Relaxed surfaces of ZnAl2Li2N10C5 (C222)

Miller indices refer to the conventional cell with roughly a = 45.6 Å, b = 4.8 Å, c = 4.8 Å. A slab's termination, or an adsorbate's site, needn't be the most stable one. Unless it was free, the lattice is the bulk crystal's, which may come from another functional.

A (201) slab (12 Al, 30 C, 12 Li, 60 N and 6 Zn atoms), relaxed in r2SCAN with the first 56 atoms held:
120
Lattice="4.7695 0 0 2.3847 23.3189 0 0 0 29.1145" pbc="T T F"
N 3.454 14.025 11.534
N 1.178 2.24 11.586
Al 4.769 19.74 11.602
C 1.25 3.419 11.901
N 6.085 16.108 11.958
Li 2.385 10.357 12.066
N 1.296 4.604 12.189
C 5.96 17.301 12.178
N 5.834 18.484 12.447
Zn 4.769 0.927 12.519
N 3.449 6.688 12.592
N 3.681 20.569 12.849
C 3.575 7.871 12.861
Li 4.769 14.816 12.973
N 3.7 9.064 13.081
C 3.635 21.753 13.138
Al 2.385 5.433 13.436
N 5.839 11.148 13.505
N 3.563 22.932 13.453
C 5.962 12.332 13.771
N 3.591 1.771 13.892
Li 2.385 19.278 13.881
N 6.085 13.525 13.989
C 3.519 2.979 14.062
N 3.473 4.183 14.26
Al 4.769 9.892 14.343
N 3.454 15.609 14.412
N 1.32 6.259 14.704
C 3.579 16.793 14.676
Zn 2.385 0.463 14.797
C 1.195 7.453 14.918
N 3.705 17.987 14.89
N 1.069 8.637 15.182
Al 2.385 14.354 15.251
N 5.858 20.063 15.335
C 5.904 21.266 15.532
N 3.7 10.72 15.606
Li 4.769 4.968 15.714
N 5.976 22.474 15.703
C 3.577 11.914 15.823
N 1.178 1.314 16.142
N 3.454 13.098 16.089
Al 4.769 18.813 16.158
C 1.25 2.492 16.456
N 6.085 15.181 16.514
Li 2.385 9.43 16.621
N 1.296 3.677 16.745
C 5.96 16.374 16.734
N 5.834 17.557 17.003
Zn 0 0 17.075
N 3.449 5.762 17.147
C 3.575 6.945 17.416
N 3.681 19.642 17.405
Li 4.769 13.889 17.529
N 3.7 8.138 17.636
C 3.635 20.826 17.694
N 0.365 3.499 6.748
C 0.862 4.528 7.177
N 1.333 5.582 7.559
Li 2.37 11.238 7.75
Zn 4.951 2.17 8.045
N 3.29 7.748 8.099
C 3.54 8.902 8.261
N 3.801 10.11 8.376
N 3.122 21.705 8.462
C 3.358 22.858 8.58
N 1.25 0.772 8.713
Al 2.312 6.396 8.809
N 5.785 12.093 8.829
C 5.99 13.266 9.16
N 3.571 2.778 9.381
N 6.185 14.415 9.433
Li 2.44 20.264 9.422
C 3.47 3.989 9.529
N 3.419 5.193 9.709
Al 4.783 10.845 9.74
N 3.38 16.617 9.909
C 3.571 17.783 10.118
Zn 2.398 1.382 10.161
N 1.264 7.196 10.16
N 3.764 18.989 10.289
C 1.167 8.392 10.352
N 1.082 9.592 10.597
Al 2.402 15.303 10.664
N 5.873 21.008 10.865
N 3.71 11.651 11.032
C 5.906 22.214 11.007
Li 4.755 5.907 11.08
N 3.579 0.111 11.16
C 3.584 12.846 11.255
Al 2.39 4.503 17.944
N 3.555 22.01 18.028
N 1.127 10.198 18.071
C 1.176 11.372 18.384
Li 2.359 18.345 18.405
N 3.63 0.81 18.541
C 3.514 2.015 18.672
N 5.986 12.561 18.672
N 3.445 3.223 18.824
Al 4.801 8.943 18.88
N 3.405 14.582 19.132
Zn 5.049 22.568 19.132
C 3.505 15.787 19.239
N 3.636 17.005 19.311
N 1.51 5.24 19.396
C 1.25 6.453 19.509
N 0.989 7.605 19.679
Li 4.668 4.302 19.854
Al 2.309 13.334 19.936
N 5.93 19.022 20.039
N 3.859 9.816 20.172
C 5.878 20.251 20.198
N 5.883 21.443 20.369
C 3.555 10.926 20.489
Al 4.767 17.753 20.552
N 3.247 12.062 20.885
N 6.084 14.123 21.294
C 5.8 15.316 21.412
N 5.525 16.475 21.582
Li 4.728 12.859 21.816

A (001) slab (12 Al, 30 C, 12 Li, 60 N and 6 Zn atoms), relaxed in r2SCAN with the first 45 atoms held:
120
Lattice="4.7695 0 0 2.3847 22.8507 0 0 0 28.0075" pbc="T T F"
Zn 2.385 0 11.679
Li 4.769 4.597 11.679
Li 2.385 9.15 11.679
Li 4.769 13.701 11.679
Li 2.385 18.254 11.679
N 1.178 1.101 12.827
N 5.976 21.75 12.827
C 1.25 2.319 12.901
N 1.296 3.538 12.947
N 3.449 5.66 12.926
N 3.7 8.086 12.931
N 1.069 10.212 12.932
N 6.085 12.639 12.932
N 3.454 14.765 12.931
N 3.705 17.19 12.926
N 5.858 19.313 12.947
C 5.904 20.532 12.901
C 3.575 6.873 12.954
C 1.192 11.425 12.957
C 3.579 15.978 12.954
Zn 0 0 14.004
Al 2.385 4.598 14.004
Al 4.769 9.149 14.004
Al 2.385 13.702 14.004
Al 4.769 18.253 14.004
C 3.519 2.319 15.107
N 3.473 3.538 15.06
N 1.32 5.66 15.081
C 1.195 6.873 15.054
N 1.069 8.086 15.076
N 3.7 10.212 15.076
C 3.577 11.425 15.051
N 3.454 12.639 15.076
N 6.085 14.765 15.076
C 5.96 15.978 15.054
N 5.834 17.19 15.081
N 3.681 19.313 15.06
C 3.635 20.532 15.107
N 3.591 1.101 15.18
N 3.563 21.75 15.18
Zn 2.385 0 16.328
Li 4.769 4.597 16.328
Li 2.385 9.15 16.328
Li 4.769 13.701 16.328
Li 2.385 18.254 16.328
Li 4.766 13.674 7.243
N 1.388 12.687 8.122
N 3.396 14.69 8.125
N 1.026 1.158 8.258
C 1.15 2.358 8.334
N 3.315 5.729 8.323
C 3.604 6.906 8.324
N 3.906 8.08 8.291
C 1.207 11.475 8.309
C 3.576 15.901 8.309
N 5.737 19.237 8.32
C 5.931 20.444 8.321
N 6.092 21.64 8.29
N 1.287 3.568 8.405
N 5.825 10.302 8.458
N 3.727 17.076 8.457
Al 2.389 13.687 9.298
Zn 7.135 22.833 9.316
Al 2.363 4.642 9.386
Al 4.805 9.155 9.418
Al 4.747 18.207 9.426
N 3.463 3.543 10.442
C 3.572 11.41 10.427
N 3.45 12.627 10.393
N 6.101 14.756 10.389
C 5.973 15.97 10.441
C 3.516 2.325 10.481
N 1.314 5.665 10.545
C 1.202 6.88 10.506
N 1.094 8.093 10.527
N 3.707 10.203 10.519
N 3.664 19.314 10.472
C 3.622 20.533 10.503
N 3.596 1.106 10.562
N 5.828 17.176 10.552
N 3.549 21.752 10.573
N 1.148 1.11 17.468
N 5.939 21.714 17.469
C 1.262 2.316 17.589
N 3.513 5.693 17.607
C 3.598 6.907 17.643
N 3.679 8.124 17.645
N 6.066 12.652 17.6
N 3.512 14.77 17.585
C 5.895 20.502 17.583
N 1.336 3.537 17.692
N 1.17 10.217 17.723
C 1.225 11.442 17.676
C 3.591 15.984 17.671
N 3.654 17.204 17.719
N 5.886 19.282 17.684
Zn 4.686 0.006 18.619
Al 2.401 13.733 18.647
Al 2.495 4.586 18.661
Al 4.796 9.148 18.684
Al 4.745 18.288 18.741
N 3.506 1.128 19.744
C 3.536 2.335 19.73
N 3.332 12.538 19.683
N 6.242 14.884 19.707
N 3.516 3.573 19.812
N 1.43 5.601 19.831
C 1.222 6.798 19.783
N 1.031 8.005 19.78
C 3.623 11.385 19.774
C 5.976 16.049 19.795
N 3.91 10.182 19.932
N 5.697 17.247 19.944
N 3.789 19.422 19.855
C 3.617 20.649 19.853
N 3.424 21.841 19.905
Li 2.274 9.325 20.495
Li 0.498 3.971 20.633
Li 2.338 18.382 20.6
Zn 1.655 0.785 21.063

A (111) slab (16 Al, 40 C, 16 Li, 80 N and 8 Zn atoms), relaxed in r2SCAN with the first 58 atoms held:
160
Lattice="6.6605 0 0 -1.7077 22.9112 0 0 0 27.0835" pbc="T T F"
C 1.665 2.307 11.266
N 1.666 3.517 11.42
Al 0 9.125 11.68
Li 3.33 9.126 11.68
N 1.514 10.187 11.736
N 5.147 10.184 11.778
C 5.076 11.401 11.763
N 4.97 12.616 11.783
C 1.585 11.389 11.928
N 1.69 12.594 12.084
Al 0 18.204 12.341
Li 3.33 18.206 12.341
N 1.517 19.262 12.422
N 5.144 19.262 12.415
C 1.582 20.477 12.509
C 5.078 20.478 12.505
N 1.685 21.692 12.595
N 4.975 21.692 12.596
Al 1.708 4.465 13.009
Li 5.038 4.463 13.009
N 0.193 5.522 13.115
N 3.222 5.527 13.058
C 0.123 6.74 13.096
N 0.017 7.955 13.113
C 3.293 6.728 13.253
N 3.398 7.933 13.413
Al 1.708 13.545 13.671
Li 5.038 13.544 13.671
N 3.222 14.606 13.727
N 0.193 14.603 13.769
C 0.119 15.82 13.754
N 0.01 17.035 13.775
C 3.296 15.808 13.918
N 3.405 17.013 14.074
Zn -1.623 22.669 14.336
Zn 1.708 22.669 14.336
N 1.75 0.855 14.435
N 5.08 0.858 14.396
C 1.75 2.077 14.421
N 1.75 3.297 14.444
C 5.081 2.065 14.587
N 5.081 3.276 14.741
Li 0.085 8.884 15
Al 3.415 8.883 15
N 1.901 9.942 15.099
N 4.929 9.945 15.056
C 1.831 11.159 15.083
N 1.725 12.374 15.104
C 5 11.147 15.248
N 5.105 12.352 15.404
Li 0.085 17.964 15.662
Al 3.415 17.962 15.662
N 1.899 19.02 15.735
N 4.932 19.02 15.742
C 1.833 20.236 15.825
C 4.998 20.235 15.829
N -1.56 21.45 15.915
N 1.73 21.45 15.916
N 5.278 15.123 7.116
C -1.176 16.386 7.118
N -0.938 17.544 7.162
N 1.61 1.361 7.449
Li 3.553 14.311 7.414
N 2.524 17.486 7.508
N 4.935 1.433 7.598
N 1.724 15.187 7.641
C 2.087 16.37 7.578
C 1.623 2.616 7.748
C 4.944 2.662 7.816
Zn -0.028 0.58 7.978
Zn 3.245 0.568 7.976
N 1.638 3.757 8.044
N 4.959 3.84 8.028
N 0.339 12.68 7.951
Al 0.078 14.473 7.952
C 0.288 11.557 8.342
Li -0.482 18.9 8.34
N 0.222 10.386 8.751
Al 2.864 18.581 8.909
N 4.31 19.722 8.853
N 3.075 10.752 9.005
C 3.494 11.888 9.002
N 3.981 13.008 8.98
Li 4.896 9.663 9.149
N 1.319 19.638 9.055
C 4.557 20.89 9.059
C 1.448 20.847 9.153
N 1.587 22.055 9.271
N 4.89 22.053 9.259
Al 1.723 9.545 9.478
Al 4.961 4.752 9.593
Li 1.686 4.691 9.695
N -0.203 5.87 9.702
N 3.506 5.891 9.725
C 3.3 7.077 9.739
N 3.108 8.294 9.762
C 0.059 7.014 9.909
N -0.293 14.765 9.926
N 0.339 8.208 10.117
Al 4.737 13.873 10.431
C -0.188 15.94 10.413
N 3.14 17.501 10.399
C 3.309 16.311 10.539
Li 1.691 14.036 10.58
N 3.433 15.111 10.753
N -0.074 17.024 10.87
N 1.663 1.104 11.037
C 4.999 2.392 11.038
N 5 3.613 11.034
Zn 3.349 0.039 11.102
Zn 6.647 0.023 11.088
N 4.998 1.169 11.076
N 3.574 7.441 16.14
N 0.014 5.393 16.252
Li 1.708 4.091 16.377
Al 5.303 4.193 16.37
C 3.639 6.322 16.521
C 0.223 6.575 16.532
N 0.482 7.741 16.735
N 3.698 5.112 16.88
N -0.493 14.458 16.892
N 3.51 16.777 17.038
C -0.135 15.566 17.137
C 3.456 15.553 17.121
Al 4.827 13.041 17.183
Li 1.645 13.055 17.285
N 3.4 14.352 17.256
N 0.298 16.719 17.331
N 5.862 2.903 17.544
C 5.549 1.723 17.656
N 3.403 11.78 17.682
N 5.313 0.539 17.799
N 2.622 2.796 17.812
Zn -1.394 22.298 17.809
Zn 1.973 22.299 17.803
N 1.976 0.451 17.855
C 2.268 1.636 17.865
C 2.965 10.691 17.963
N 2.543 9.568 18.25
N -0.495 12.191 18.224
Al 0.942 8.667 18.366
C -0.472 11 18.461
Al 3.153 4.328 18.675
N -0.464 9.797 18.703
Al 0.329 17.819 18.718
Li 3.654 17.69 18.855
Li 4.371 8.866 19.135
N -1.413 20.915 19.106
N 2.083 20.928 19.104
N 1.545 4.99 19.224
C -1.314 19.737 19.188
C 1.971 19.75 19.18
Li -0.225 3.977 19.306
N -1.236 18.477 19.275
N 1.89 18.491 19.258
C 1.372 6.206 19.43
N 4.633 7.092 19.644
N 1.161 7.367 19.615
N 4.636 4.626 19.664
C 4.646 5.911 19.692
